Relaxed structures from a DFT study of these cases:
- an O vacancy with added H near the interface of amorphous Al2O3 on amorphous InGa3Zn2O8
- an O vacancy near the interface of amorphous Al2O3 on amorphous InGa3Zn2O8

They can include metastable forms and reference structures, such as a clean host or a free molecule. Learned potentials proposed many of the starting structures, and made any amorphous part.

A periodic cell (Al52Ga30In10O157Zn20, charge -2), relaxed in r2SCAN:
269
Lattice="11 0 0 0 11 0 0 0 25.3497" pbc="T T T"
Ga 8.362 3.928 0.216
O 7.87 9.383 0.188
O 0.286 9.902 0.256
In 2.496 3.897 0.441
Zn 7.59 0.35 0.726
Zn 3.598 0.666 0.683
O 5.582 7.18 0.664
Ga 9.58 9.092 0.916
Ga 5.527 5.228 0.96
Ga 3.435 7.345 0.994
O 3.67 5.469 1.132
O 8.945 5.489 1.115
O 5.766 3.194 1.189
O 1.512 7.729 1.177
In 10.989 6.189 1.264
O 8.971 2.834 1.579
O 2.981 2.275 1.664
Zn 10.913 2.847 1.702
O 3.285 10.072 1.696
O 0.343 0.965 1.757
Zn 1.422 9.716 1.905
O 8.979 10.563 2.101
O 6.259 0.357 2.157
O 0.807 4.441 2.29
O 9.855 7.805 2.311
Ga 6.02 2.101 2.613
Zn 8.287 6.405 2.744
O 5.991 5.515 2.786
O 3.928 7.804 2.771
O 7.232 8.013 3.026
Ga 10.261 0.37 3.185
Zn 8.727 3.653 3.287
Ga 5.617 7.288 3.355
Ga 3.837 9.842 3.43
Ga 2.81 2.007 3.455
In 7.276 10.023 3.465
O 0.368 9.824 3.6
O 0.926 6.706 3.804
O 4.632 2.537 3.858
O 7.276 2.467 3.908
Zn 4.766 4.58 3.917
Ga 10.689 8.062 3.961
O 2.845 0.324 4.096
Ga 1.257 4.797 4.061
O 9.987 1.919 4.233
O 8.716 5.257 4.273
Zn 2.764 7.132 4.307
O 5.407 9.744 4.374
O 1.742 2.947 4.569
O 3.088 5.224 4.659
O 8.706 10.707 4.87
O 2.95 8.898 5.027
Zn 1.6 10.332 5.138
Ga 8.29 1.543 5.196
O 5.183 7.212 5.173
Ga 5.45 2.448 5.578
O 5.882 4.257 5.614
O 10.03 7.998 5.644
O 0.5 4.718 5.8
Zn 10.681 2.92 5.868
Ga 4.624 8.847 5.975
O 6.626 1.119 6.054
In 7.813 5.007 6.19
Zn 4.809 5.851 6.428
O 8.722 2.889 6.482
In 2.416 3.887 6.55
Zn 10.742 6.331 6.613
O 4.005 2.426 6.74
In 9.126 9.594 6.685
O 0.57 10.292 6.718
O 4.535 10.447 6.988
O 7.081 9.158 7.18
O 0.923 2.481 7.437
Ga 6.324 10.821 7.379
O 9.183 5.741 7.503
O 1.31 7.055 7.524
Zn 1.521 0.633 7.723
O 6.328 5.993 7.661
O 3.642 5.099 7.767
O 4.225 8.039 7.771
Ga 0.846 8.757 7.822
O 8.807 0.274 8.053
Ga 4.418 1.919 8.457
In 8.022 2.25 8.483
O 10.103 8.933 8.551
O 6.109 1.177 8.687
Zn 2.897 6.725 8.71
Ga 3.864 9.779 8.666
In 6.203 7.825 8.768
O 3.123 0.724 8.901
Ga 5.45 4.829 8.968
O 2.052 9.468 8.966
Ga 0.351 2.735 9.22
O 7.121 4.009 9.194
Zn 8.77 5.147 9.271
O 9.636 3.235 9.547
O 5.481 9.694 9.636
O 0.23 0.871 9.724
O 4.493 3.286 9.683
O 1.616 3.955 9.82
Ga 9.58 10.893 9.752
O 4.867 6.317 9.968
O 7.79 7.329 10.015
Ga 9.516 7.927 9.986
Zn 1.874 0.015 10.356
O 10.082 6.241 10.398
Zn 6.299 0.233 10.556
O 8.199 0.972 10.568
O 2.174 6.938 10.678
Ga 3.074 3.347 10.835
O 9.803 9.485 11.068
In 0.781 5.415 11.16
O 2.978 9.836 11.373
O 2.434 1.767 11.563
In 9.111 2.567 11.653
Zn 7.829 6.307 11.75
Ga 4.407 6.404 11.753
Ga 2.192 8.322 11.937
O 10.989 3.49 11.995
O 5.317 1.02 12.069
O 3.515 4.694 12.052
O 8.242 4.473 12.19
O 6.067 6.926 12.428
Zn 3.636 0.235 12.517
Ga 1.031 1.575 12.819
O 10.252 1.083 12.923
Ga 9.846 9.127 12.915
O 3.494 7.489 13.014
O 8.522 7.818 13.037
O 0.64 8.35 13.065
O 0.622 5.64 13.3
Ga 6.17 1.871 13.407
O 1.94 0.097 13.531
O 8.004 2.145 13.647
Ga 6.758 8.256 13.553
O 5.974 3.686 13.699
Al 0.052 4.047 13.687
Zn 4.103 4.156 13.764
O 6.679 10.059 13.834
Al 7.827 4.079 13.854
O 1.282 2.86 14.104
Al 0.724 7.048 14.298
O 9.567 4.025 14.632
O 9.686 10.013 14.551
Ga 9.393 0.934 14.666
O 7.517 5.59 14.822
Al 3.766 7.509 14.83
O 4.229 5.712 15.043
O 5.563 1.368 15.147
O 5.8 7.617 15.107
O 3.408 9.317 15.098
Al 2.037 10.483 15.143
O 2.118 6.795 15.293
O 10.38 7.257 15.39
Al 6.601 10.895 15.359
O 3.321 3.432 15.517
Al 5.901 5.789 15.639
Al 8.804 6.483 15.739
Al 1.499 2.518 15.861
Al 2.592 5.136 15.901
O 10.594 1.904 15.977
Al 10.017 8.962 16.024
O 2.344 0.959 16.057
O 8.314 8.196 16.133
O 0.748 9.639 16.06
Al 4.832 2.703 16.168
O 0.905 4.29 16.168
Al 9.894 3.575 16.412
O 5.86 4.125 16.501
O 5.816 9.818 16.508
Al 6.631 8.21 16.743
Al 4.143 9.394 16.722
O 8.163 2.851 16.927
O 9.045 5.175 16.952
O 4.136 7.683 17.027
O 6.734 6.371 17.195
Al 8.063 1.164 17.379
Al 7.386 4.4 17.371
O 2.742 5.325 17.644
O 4.407 1.952 17.668
O 2.997 10.21 17.665
O 1.651 2.534 17.822
Al 1.257 9.623 17.782
Al 2.785 1.035 17.928
O 10.277 9.098 18.09
O 10.386 3.462 18.233
Al 1.269 4.354 18.224
Al 2.984 6.999 18.166
O 1.508 7.96 18.25
O 6.646 0.611 18.306
O 9.45 0.785 18.432
Al 0.015 1.798 18.515
O 6.938 8.541 18.47
O 0.986 0.197 18.588
O 0.207 5.744 18.561
Al 7.342 6.837 18.934
Al 9.563 5.058 18.959
Al 10.85 7.432 18.955
O 7.604 4.772 19.09
O 9.086 6.869 19.1
Al 5.244 1.557 19.207
Al 9.552 10.24 19.33
Al 6.478 10.065 19.384
O 3.505 0.936 19.676
O 4.824 9.354 19.657
O 3.561 6.822 19.803
O 1.942 4.265 20.034
O 6.063 2.911 20.122
O 6.054 6.441 20.091
O 0.541 1.888 20.248
O 8.064 10.077 20.222
Al 1.071 0.151 20.474
Al 6.232 4.698 20.519
O 5.835 0.465 20.603
O 2.187 9.738 20.573
O 9.881 4.707 20.68
O 0.285 7.492 20.674
Al 5.005 7.833 20.654
Al 3.863 10.459 20.676
Al 3.019 5.484 20.794
O 10.53 10.316 20.765
Al 1.381 3.048 21.211
O 4.447 4.585 21.355
Al 6.666 1.818 21.479
Al 0.143 5.824 21.544
Al 1.826 8.15 21.533
O 6.357 8.586 21.608
O 1.905 6.252 21.926
O 3.684 8.244 21.888
Al 7.707 9.578 21.89
O 8.342 2.349 21.961
O 7.272 4.881 22.024
Al 8.956 4.218 22.141
O 2.76 2.453 22.224
O 1.105 0.391 22.267
O 0.51 3.989 22.393
O 4.01 10.948 22.468
Al 4.202 3.396 22.649
Al 10.717 10.176 22.592
O 9.191 9.057 22.715
O 7.192 0.111 22.836
O 5.701 2.468 22.827
O 9.865 6.04 22.764
Al 2.571 0.836 23.037
O 0.908 8.826 23.028
O 5.073 6.391 23.349
Al 6.645 5.773 23.434
Al 8.532 1.374 23.461
Al 4.291 7.912 23.484
Al 5.463 10.814 23.523
Al 9.322 7.474 23.555
O 10.029 0.482 23.86
O 9.321 3.762 23.925
O 7.647 7.117 24.032
Al 0.088 3.969 24.071
O 5.459 9.151 24.134
O 4.086 3.495 24.406
O 2.957 8.013 24.623
O 2.157 0.566 24.69
Al 5.747 2.608 24.76
O 6.683 4.584 24.809
Al 1.13 8.39 24.78
O 5.152 0.881 24.881
O 7.571 1.921 24.851
O 0.96 5.177 24.988
O 10.344 7.708 24.981
O 0.551 2.595 25.078
Al 6.654 8.208 25.066
Al 0.449 0.754 25.237

A periodic cell (Al52Ga30In10O157Zn20, charge +2), relaxed in r2SCAN:
269
Lattice="11 0 0 0 11 0 0 0 25.3497" pbc="T T T"
Ga 8.265 3.921 0.234
O 7.852 9.39 0.189
O 0.261 9.902 0.274
In 2.467 3.888 0.418
O 5.472 7.133 0.371
Zn 7.517 0.337 0.658
Zn 3.576 0.684 0.698
Ga 5.495 5.243 0.919
Ga 9.563 9.104 0.922
O 8.872 5.511 1.045
Ga 3.403 7.321 0.966
O 3.638 5.451 1.136
O 5.841 3.257 1.176
In 10.943 6.197 1.246
O 1.5 7.726 1.161
O 8.953 2.873 1.607
O 2.997 2.308 1.675
Zn 10.893 2.872 1.716
O 3.265 10.098 1.718
O 0.335 0.997 1.772
Zn 1.416 9.694 1.9
O 8.971 10.571 2.106
O 6.264 0.391 2.163
O 0.742 4.48 2.315
O 9.838 7.798 2.318
Ga 6.041 2.134 2.597
O 5.984 5.591 2.729
Zn 8.236 6.417 2.697
O 3.945 7.809 2.721
O 7.194 8.051 2.903
Ga 10.262 0.376 3.174
Zn 8.687 3.701 3.291
Ga 5.612 7.345 3.383
Ga 3.842 9.884 3.435
In 7.283 10.042 3.435
Ga 2.826 2.029 3.46
O 0.362 9.831 3.6
O 4.649 2.58 3.835
O 0.927 6.736 3.838
O 7.269 2.482 3.933
Zn 4.779 4.622 3.867
Ga 10.677 8.074 3.964
O 2.862 0.356 4.133
Ga 1.258 4.832 4.059
O 10.001 1.891 4.267
O 8.688 5.304 4.259
Zn 2.774 7.153 4.25
O 5.423 9.723 4.353
O 1.751 2.974 4.567
O 3.104 5.247 4.629
O 8.677 10.698 4.889
O 2.963 8.907 5.004
Zn 1.6 10.33 5.127
Ga 8.31 1.546 5.199
O 5.211 7.228 5.189
Ga 5.506 2.486 5.532
O 5.908 4.304 5.576
O 10.046 8.025 5.662
O 0.519 4.735 5.808
Zn 10.699 2.943 5.859
Ga 4.618 8.855 5.97
O 6.652 1.154 6.078
In 7.811 5.04 6.185
Zn 4.803 5.853 6.419
O 8.742 2.913 6.474
In 2.445 3.884 6.506
Zn 10.768 6.347 6.617
O 4.064 2.464 6.706
In 9.139 9.612 6.692
O 0.571 10.296 6.71
O 4.553 10.459 6.968
O 7.115 9.183 7.222
O 0.965 2.495 7.427
Ga 6.33 10.834 7.373
O 9.18 5.787 7.474
O 1.292 7.067 7.599
Zn 1.511 0.627 7.739
O 3.615 5.11 7.727
O 6.318 6.005 7.663
O 4.23 8.062 7.772
Ga 0.839 8.775 7.84
O 8.856 0.308 8.035
Ga 4.446 1.945 8.42
In 8.052 2.262 8.461
O 10.098 8.978 8.583
O 6.135 1.2 8.676
Zn 2.93 6.726 8.707
Ga 3.878 9.806 8.651
In 6.193 7.834 8.78
O 3.152 0.756 8.868
O 2.061 9.524 8.934
Ga 5.491 4.847 8.984
Ga 0.402 2.77 9.205
O 7.167 4.027 9.162
Zn 8.808 5.187 9.244
O 9.681 3.264 9.495
O 4.521 3.312 9.645
O 5.499 9.726 9.619
O 0.268 0.89 9.672
Ga 9.619 10.912 9.734
O 1.651 3.978 9.84
O 4.846 6.319 9.956
O 7.784 7.28 10.017
Ga 9.49 7.946 10.007
Zn 1.909 0.048 10.339
O 10.132 6.28 10.367
Zn 6.313 0.283 10.538
O 8.245 1.016 10.532
Ga 3.126 3.369 10.829
O 2.285 6.939 10.778
O 9.749 9.511 11.072
In 0.811 5.455 11.182
O 2.974 9.844 11.352
O 2.505 1.765 11.518
In 9.153 2.624 11.581
Ga 4.273 6.427 11.744
Zn 7.733 6.249 11.752
O 10.956 3.614 11.974
Ga 2.202 8.372 12.032
O 5.394 1.035 12.073
O 3.556 4.661 12.086
O 8.15 4.399 12.194
O 5.984 6.838 12.429
Zn 3.722 0.206 12.474
O 10.4 1.073 12.705
Ga 1.182 1.542 12.811
Ga 9.786 9.14 12.926
O 8.42 7.88 13.016
O 3.475 7.525 13.108
O 0.585 8.386 13.073
O 0.698 5.671 13.332
Ga 6.633 8.208 13.503
O 2.045 0.091 13.572
Ga 6.257 1.618 13.57
Al 0.076 4.086 13.685
O 8.096 1.95 13.762
O 6.041 3.464 13.832
Zn 4.24 4.146 13.782
O 6.23 9.968 13.781
Al 7.806 4.013 13.884
O 1.273 2.851 14.064
Al 0.746 7.088 14.326
Ga 9.662 1.026 14.424
O 9.553 3.989 14.585
O 9.583 10.127 14.566
O 7.48 5.559 14.815
Al 3.793 7.589 14.981
O 3.626 9.477 14.985
O 5.25 1.185 15.127
O 4.213 5.724 15.066
Al 5.192 10.373 15.117
O 5.793 7.62 15.162
Al 2.143 10.478 15.224
O 10.342 7.263 15.344
O 2.118 6.873 15.37
O 3.289 3.442 15.525
Al 5.877 5.78 15.676
Al 8.773 6.472 15.736
Al 1.543 2.551 15.826
O 10.55 1.861 15.874
Al 2.583 5.159 15.891
Al 10.009 8.969 15.998
O 0.764 9.594 16.003
O 2.335 0.996 16.069
O 0.86 4.276 16.113
O 8.326 8.21 16.129
Al 4.756 2.639 16.201
Al 9.904 3.546 16.365
O 5.808 4.084 16.516
Al 6.677 8.258 16.739
O 5.689 9.767 16.676
O 8.081 2.751 16.904
O 9.018 5.111 16.903
O 4.053 7.657 17.12
O 6.754 6.35 17.198
Al 7.359 4.368 17.331
O 2.914 10.181 17.539
O 4.362 1.901 17.732
O 2.709 5.264 17.651
Al 4.343 9.271 17.726
O 1.61 2.531 17.82
Al 1.212 9.568 17.76
Al 2.726 1 17.936
Al 7.933 1.425 17.975
O 10.265 9.085 18.066
O 10.322 3.399 18.195
Al 1.255 4.321 18.239
Al 2.925 6.9 18.241
O 1.482 7.919 18.304
O 6.569 0.54 18.448
O 9.444 0.787 18.482
Al 0.021 1.782 18.532
O 0.175 5.694 18.53
O 6.923 8.509 18.505
O 0.948 0.173 18.554
Al 9.537 5.002 18.94
Al 7.317 6.808 18.927
Al 10.819 7.377 18.961
O 7.612 4.624 19.064
O 9.056 6.81 19.07
Al 5.132 1.435 19.304
Al 9.571 10.212 19.343
O 4.694 9.355 19.452
Al 6.455 9.886 19.64
O 3.391 0.826 19.722
O 3.582 6.75 19.878
O 1.898 4.245 20.057
O 6.091 6.313 20.092
O 6.092 2.748 20.166
O 0.517 1.864 20.251
O 8.104 10.193 20.266
Al 1.089 0.131 20.455
Al 6.263 4.551 20.487
O 2.112 9.67 20.527
O 5.687 0.32 20.694
O 9.883 4.686 20.666
O 0.232 7.421 20.691
Al 3.003 5.407 20.839
Al 3.811 10.3 20.78
O 10.552 10.276 20.763
Al 5.051 7.521 20.94
Al 1.347 3.014 21.225
O 4.445 4.486 21.35
O 6.381 8.735 21.261
Al 1.761 8.14 21.515
Al 6.684 1.637 21.566
Al 0.141 5.778 21.567
O 3.696 8.454 21.833
O 8.351 2.345 21.931
Al 7.722 9.65 21.924
O 7.264 4.834 22
O 1.924 6.266 21.952
Al 8.94 4.198 22.095
O 2.712 2.436 22.248
O 1.084 0.377 22.258
O 0.501 3.989 22.401
O 3.938 10.954 22.548
Al 4.191 3.303 22.635
Al 10.703 10.194 22.591
O 9.178 9.068 22.737
O 7.127 0.14 22.803
O 9.844 5.96 22.813
O 5.177 6.679 22.756
O 5.67 2.368 22.852
O 0.872 8.816 23.025
Al 2.512 0.835 23.068
Al 6.605 5.82 23.318
Al 9.321 7.458 23.537
Al 4.261 8.042 23.456
Al 5.436 10.913 23.526
Al 8.739 1.712 23.556
O 10.055 0.555 23.903
O 9.307 3.594 23.907
O 7.606 7.157 23.929
O 5.501 9.204 24.039
Al 0.071 3.99 24.077
O 4.084 3.52 24.39
O 2.939 7.996 24.586
O 2.129 0.575 24.725
O 6.605 4.645 24.71
Al 5.733 2.626 24.755
Al 1.098 8.39 24.771
O 7.558 1.984 24.868
O 5.172 0.894 24.961
O 0.931 5.203 24.989
O 10.312 7.708 24.984
Al 6.652 8.239 25.005
O 0.565 2.632 25.103
Al 0.433 0.768 25.267

A periodic cell (Al52Ga30In10O157Zn20), relaxed in r2SCAN:
269
Lattice="11 0 0 0 11 0 0 0 25.3497" pbc="T T T"
Ga 8.358 3.907 0.23
O 7.859 9.373 0.221
O 0.274 9.9 0.281
In 2.508 3.896 0.428
Zn 7.552 0.325 0.716
Zn 3.591 0.67 0.672
O 5.605 7.191 0.738
Ga 9.575 9.085 0.928
Ga 5.534 5.232 0.962
Ga 3.425 7.337 1.003
O 5.776 3.186 1.205
O 3.675 5.464 1.152
O 8.935 5.466 1.161
In 10.97 6.185 1.247
O 1.502 7.721 1.193
O 8.967 2.823 1.613
O 2.976 2.282 1.672
Zn 10.915 2.863 1.691
O 3.277 10.099 1.725
O 0.344 0.981 1.759
Zn 1.427 9.697 1.903
O 8.969 10.549 2.138
O 6.26 0.348 2.183
O 0.769 4.46 2.326
O 9.854 7.793 2.328
Ga 6.024 2.093 2.621
O 5.99 5.503 2.804
Zn 8.288 6.399 2.775
O 3.91 7.813 2.782
O 7.244 7.992 3.119
Ga 10.274 0.375 3.159
Zn 8.682 3.67 3.282
Ga 5.603 7.283 3.333
Ga 3.832 9.856 3.45
Ga 2.807 2.007 3.455
In 7.271 10.009 3.478
O 0.362 9.827 3.601
O 7.264 2.45 3.945
O 4.632 2.538 3.866
Zn 4.756 4.574 3.911
O 0.932 6.715 3.877
Ga 10.691 8.068 3.967
O 2.844 0.338 4.128
Ga 1.248 4.807 4.08
O 9.994 1.857 4.279
O 8.707 5.234 4.314
Zn 2.778 7.133 4.332
O 5.399 9.761 4.396
O 1.739 2.942 4.579
O 3.089 5.206 4.68
O 8.648 10.678 4.933
O 2.931 8.912 5.043
Zn 1.582 10.345 5.133
Ga 8.296 1.52 5.215
O 5.131 7.218 5.164
Ga 5.474 2.448 5.567
O 5.889 4.26 5.627
O 10.019 7.998 5.646
O 0.507 4.693 5.829
Zn 10.696 2.898 5.866
Ga 4.6 8.852 5.981
O 6.636 1.14 6.112
In 7.799 4.983 6.224
Zn 4.789 5.856 6.418
O 8.747 2.857 6.507
In 2.428 3.861 6.533
Zn 10.734 6.323 6.6
O 4.034 2.436 6.74
In 9.116 9.577 6.705
O 0.526 10.294 6.691
O 4.523 10.446 6.998
O 7.08 9.166 7.211
O 0.948 2.448 7.446
Ga 6.3 10.813 7.397
O 9.183 5.726 7.501
O 1.331 7.052 7.465
O 6.301 6.014 7.655
Zn 1.497 0.573 7.77
O 3.625 5.092 7.754
O 4.202 8.047 7.8
Ga 0.839 8.739 7.769
O 8.841 0.255 8.093
Ga 4.432 1.927 8.456
In 8.036 2.223 8.497
O 10.108 8.853 8.496
O 6.117 1.177 8.703
Zn 2.87 6.705 8.714
Ga 3.85 9.789 8.682
In 6.178 7.828 8.781
O 3.14 0.744 8.902
O 2.01 9.557 8.879
Ga 5.439 4.835 8.951
O 7.119 4.003 9.085
Ga 0.363 2.738 9.214
Zn 8.765 5.139 9.275
O 9.648 3.231 9.549
O 5.488 9.715 9.624
O 0.238 0.879 9.724
O 4.492 3.301 9.67
O 1.604 3.958 9.829
Ga 9.581 10.933 9.799
O 4.858 6.305 9.973
O 7.782 7.333 9.99
Ga 9.509 7.918 9.956
Zn 1.899 0.049 10.369
O 10.055 6.233 10.397
Zn 6.296 0.248 10.566
O 8.203 1.013 10.571
O 2.076 6.939 10.612
Ga 3.073 3.349 10.831
O 9.801 9.491 11.019
In 0.739 5.393 11.2
O 2.996 9.801 11.299
O 2.437 1.75 11.515
In 9.156 2.593 11.689
Zn 7.863 6.329 11.753
Ga 4.46 6.375 11.776
Ga 2.191 8.295 11.889
O 3.531 4.685 12.041
O 5.309 1.013 12.062
O 0.003 3.518 12.075
O 8.208 4.473 12.135
O 6.099 6.938 12.418
Zn 3.655 0.175 12.508
Ga 1.038 1.543 12.784
O 10.264 1.033 12.858
Ga 9.863 9.156 12.89
O 3.5 7.48 12.965
O 8.533 7.856 12.987
O 0.638 8.357 13.014
O 0.665 5.657 13.301
Ga 6.177 1.867 13.4
O 1.955 0.048 13.48
O 8.017 2.136 13.604
Ga 6.777 8.27 13.554
O 5.98 3.683 13.663
Al 0.165 4.066 13.845
Zn 4.103 4.134 13.765
Al 7.831 4.097 13.821
O 6.679 10.075 13.816
O 1.381 2.785 14.041
Al 0.728 7.079 14.283
O 9.691 10.026 14.527
Ga 9.399 0.939 14.637
O 9.548 4.018 14.59
O 7.517 5.612 14.785
Al 3.773 7.518 14.801
O 4.226 5.718 15.006
O 5.567 1.376 15.133
O 5.797 7.627 15.086
O 3.428 9.323 15.071
Al 2.049 10.479 15.118
O 2.127 6.837 15.273
O 10.374 7.274 15.36
Al 6.6 10.898 15.352
O 3.329 3.443 15.514
Al 5.9 5.799 15.617
Al 8.801 6.494 15.724
Al 1.536 2.519 15.812
O 10.595 1.913 15.916
O 0.863 4.31 15.867
Al 2.564 5.154 15.853
O 2.356 0.955 16.032
Al 10.016 8.975 16.01
O 0.755 9.641 16.032
O 8.31 8.212 16.103
Al 4.84 2.712 16.162
Al 9.875 3.576 16.373
O 5.868 4.136 16.474
O 5.817 9.821 16.499
Al 6.635 8.217 16.734
Al 4.145 9.385 16.708
O 8.166 2.858 16.918
O 9.049 5.181 16.927
O 4.133 7.672 17.013
O 6.743 6.379 17.173
Al 8.062 1.174 17.373
Al 7.388 4.412 17.357
O 2.672 5.317 17.601
O 3.003 10.211 17.648
O 4.41 1.962 17.658
O 1.653 2.583 17.756
Al 1.259 9.632 17.758
Al 2.79 1.04 17.904
Al 2.969 6.99 18.145
O 10.279 9.116 18.069
O 10.417 3.481 18.187
O 1.504 7.968 18.236
O 6.648 0.623 18.302
Al 1.295 4.348 18.335
O 9.457 0.795 18.415
Al 0.02 1.806 18.484
O 6.942 8.548 18.46
O 1.006 0.221 18.556
O 0.221 5.741 18.577
Al 9.563 5.066 18.945
Al 7.346 6.843 18.922
Al 10.855 7.443 18.946
O 7.61 4.782 19.076
O 9.094 6.877 19.074
Al 5.243 1.574 19.202
Al 9.546 10.248 19.318
Al 6.479 10.076 19.369
O 3.501 0.953 19.662
O 4.83 9.362 19.659
O 3.559 6.804 19.778
O 6.06 2.926 20.127
O 1.975 4.252 20.065
O 6.061 6.45 20.086
O 0.561 1.907 20.214
O 8.06 10.081 20.219
Al 1.081 0.163 20.453
Al 6.241 4.711 20.523
O 5.827 0.478 20.602
Al 5.006 7.839 20.643
O 2.2 9.753 20.578
O 9.879 4.713 20.671
O 0.282 7.51 20.669
O 10.538 10.328 20.744
Al 3.877 10.485 20.665
Al 3.032 5.5 20.82
Al 1.383 3.033 21.235
O 4.461 4.609 21.389
Al 6.665 1.83 21.479
Al 0.13 5.841 21.532
Al 1.823 8.16 21.529
O 6.347 8.579 21.628
O 1.887 6.253 21.926
O 3.682 8.203 21.887
Al 7.702 9.575 21.886
O 8.343 2.351 21.975
O 7.277 4.887 22.032
Al 8.965 4.221 22.146
O 2.768 2.454 22.244
O 1.097 0.417 22.252
O 0.489 3.974 22.395
O 4.01 10.941 22.473
Al 10.718 10.186 22.574
Al 4.212 3.398 22.66
O 9.193 9.062 22.71
O 7.192 0.102 22.848
O 5.707 2.465 22.841
O 9.865 6.045 22.764
Al 2.568 0.828 23.034
O 0.91 8.842 23.032
Al 6.652 5.77 23.448
O 5.077 6.39 23.444
Al 8.526 1.359 23.464
Al 9.32 7.481 23.549
Al 4.285 7.911 23.49
Al 5.463 10.805 23.527
O 10.033 0.48 23.867
O 9.318 3.78 23.948
O 7.653 7.114 24.049
Al 0.085 3.969 24.074
O 5.45 9.147 24.154
O 4.096 3.488 24.422
O 2.953 8.018 24.641
O 2.149 0.553 24.689
Al 5.755 2.601 24.768
O 6.688 4.58 24.83
Al 1.125 8.395 24.781
O 5.167 0.869 24.9
O 7.581 1.916 24.868
O 0.964 5.17 25.001
O 10.338 7.707 24.989
O 0.554 2.598 25.088
Al 6.645 8.197 25.074
Al 0.441 0.752 25.232
